Relaxed surfaces of V17Si40 (C2)

Miller indices refer to the conventional cell with roughly a = 7.8 Å, b = 4.5 Å, c = 41.7 Å, beta = 91.3°. A slab's termination, or an adsorbate's site, needn't be the most stable one. Unless it was free, the lattice is the bulk crystal's, which may come from another functional.

A (001) slab (80 Si and 34 V atoms, net moment 1.3 μB), relaxed in r2SCAN with the first 92 atoms held:
114
Lattice="4.5283 0 0 0 7.8605 0 0 0 56.4655" pbc="T T F"
V 1.121 3.155 11.595
V 3.385 7.085 11.595
Si 3.359 0.558 13.661
Si 1.165 1.823 13.664
V 3.397 3.154 13.673
Si 1.095 4.489 13.661
Si 3.429 5.753 13.664
V 1.133 7.084 13.673
V 4.524 1.196 15.779
Si 2.257 2.474 15.775
Si 4.527 3.846 15.773
V 2.259 5.126 15.779
Si 4.521 6.404 15.775
Si 2.263 7.777 15.773
Si 1.157 0.553 17.882
Si 3.363 1.835 17.883
V 1.127 3.159 17.885
Si 3.421 4.484 17.882
Si 1.098 5.765 17.883
V 3.391 7.089 17.885
Si 3.364 0.556 19.991
Si 1.154 1.833 19.991
V 3.391 3.159 19.991
Si 1.1 4.486 19.991
Si 3.418 5.763 19.991
V 1.127 7.09 19.991
V 4.523 1.194 22.099
Si 2.259 2.472 22.099
Si 4.523 3.847 22.099
V 2.259 5.125 22.099
Si 4.523 6.402 22.099
Si 2.259 7.777 22.099
Si 1.154 0.555 24.207
Si 3.363 1.834 24.207
V 1.127 3.16 24.207
Si 3.418 4.486 24.207
Si 1.099 5.764 24.207
V 3.391 7.09 24.207
Si 3.363 0.555 26.314
Si 1.154 1.834 26.314
V 3.391 3.16 26.314
Si 1.099 4.486 26.314
Si 3.418 5.764 26.314
V 1.127 7.09 26.314
V 4.523 1.195 28.422
Si 2.259 2.472 28.422
Si 4.523 3.847 28.422
V 2.259 5.125 28.422
Si 4.523 6.402 28.422
Si 2.259 7.778 28.422
Si 1.154 0.555 30.53
Si 3.363 1.834 30.53
V 1.127 3.16 30.53
Si 3.418 4.486 30.53
Si 1.099 5.764 30.53
V 3.391 7.09 30.53
Si 3.363 0.555 32.637
Si 1.154 1.834 32.637
V 3.391 3.16 32.637
Si 1.099 4.486 32.637
Si 3.418 5.764 32.637
V 1.127 7.09 32.637
V 4.523 1.195 34.745
Si 2.259 2.472 34.745
Si 4.523 3.848 34.745
V 2.259 5.125 34.745
Si 4.523 6.403 34.745
Si 2.259 7.778 34.745
Si 1.154 0.557 36.854
Si 3.364 1.833 36.853
V 1.127 3.16 36.854
Si 3.418 4.487 36.854
Si 1.1 5.763 36.853
V 3.391 7.09 36.854
Si 3.363 0.555 38.962
Si 1.157 1.836 38.963
V 3.391 3.16 38.96
Si 1.098 4.485 38.962
Si 3.421 5.766 38.963
V 1.127 7.09 38.96
V 4.524 1.193 41.065
Si 2.263 2.473 41.071
Si 4.521 3.845 41.069
V 2.259 5.124 41.065
Si 4.527 6.403 41.071
Si 2.257 7.776 41.069
Si 1.165 0.566 43.181
Si 3.359 1.831 43.183
V 1.133 3.165 43.172
Si 3.429 4.497 43.181
Si 1.095 5.761 43.183
V 3.397 7.095 43.172
Si 0.948 7.616 7.501
Si 3.567 3.941 7.863
Si 2.125 5.75 8.156
Si 0.739 4.266 9.446
Si 4.32 6.677 9.36
Si 2.294 0.229 9.458
Si 2.498 2.605 9.522
Si 1.065 0.523 11.513
Si 1.167 5.753 11.488
Si 3.46 1.858 11.559
Si 3.377 4.448 11.571
Si 1.291 4.417 45.238
Si 3.231 5.839 45.235
Si 3.41 0.552 45.329
Si 1.117 1.845 45.328
V 3.418 3.166 45.329
V 1.106 7.093 45.328
Si 4.525 5.132 47.012
Si 2.227 0.039 47.496
Si 2.291 2.365 47.498
Si 4.511 2.96 47.757
Si 0.007 7.306 47.756

A (001) slab (40 Si and 17 V atoms), relaxed in r2SCAN with the first 43 atoms held:
57
Lattice="4.5283 0 0 2.2642 3.9302 0 0 0 54.679" pbc="T T F"
V 5.649 3.155 11.595
Si 3.359 0.558 13.661
Si 1.165 1.823 13.664
V 3.397 3.154 13.673
V 4.524 1.196 15.779
Si 2.257 2.474 15.775
Si 4.527 3.846 15.773
Si 1.157 0.553 17.882
Si 3.363 1.835 17.883
V 5.655 3.159 17.885
Si 3.364 0.556 19.991
Si 1.154 1.833 19.991
V 3.391 3.159 19.991
V 4.523 1.194 22.099
Si 2.259 2.472 22.099
Si 4.523 3.847 22.099
Si 1.154 0.555 24.207
Si 3.363 1.834 24.207
V 5.655 3.16 24.207
Si 3.363 0.555 26.314
Si 1.154 1.834 26.314
V 3.391 3.16 26.314
V 4.523 1.195 28.422
Si 2.259 2.472 28.422
Si 4.523 3.847 28.422
Si 1.154 0.555 30.53
Si 3.363 1.834 30.53
V 5.655 3.16 30.53
Si 3.363 0.555 32.637
Si 1.154 1.834 32.637
V 3.391 3.16 32.637
V 4.523 1.195 34.745
Si 2.259 2.472 34.745
Si 4.523 3.848 34.745
Si 1.154 0.557 36.854
Si 3.364 1.833 36.853
V 5.655 3.16 36.854
Si 3.363 0.555 38.962
Si 1.157 1.836 38.963
V 3.391 3.16 38.96
V 4.524 1.193 41.065
Si 2.263 2.473 41.071
Si 4.521 3.845 41.069
Si 2.226 2.519 7.12
Si 4.524 3.775 7.12
Si 2.163 2.402 9.485
Si 4.603 3.899 9.485
Si 1.071 0.563 11.497
Si 3.439 1.819 11.496
Si 1.166 0.574 43.175
Si 3.353 1.813 43.176
V 5.656 3.159 43.201
V 3.391 3.159 45.207
Si 3.45 0.554 45.359
Si 1.069 1.833 45.359
Si 2.205 2.494 47.395
Si 4.58 3.821 47.395
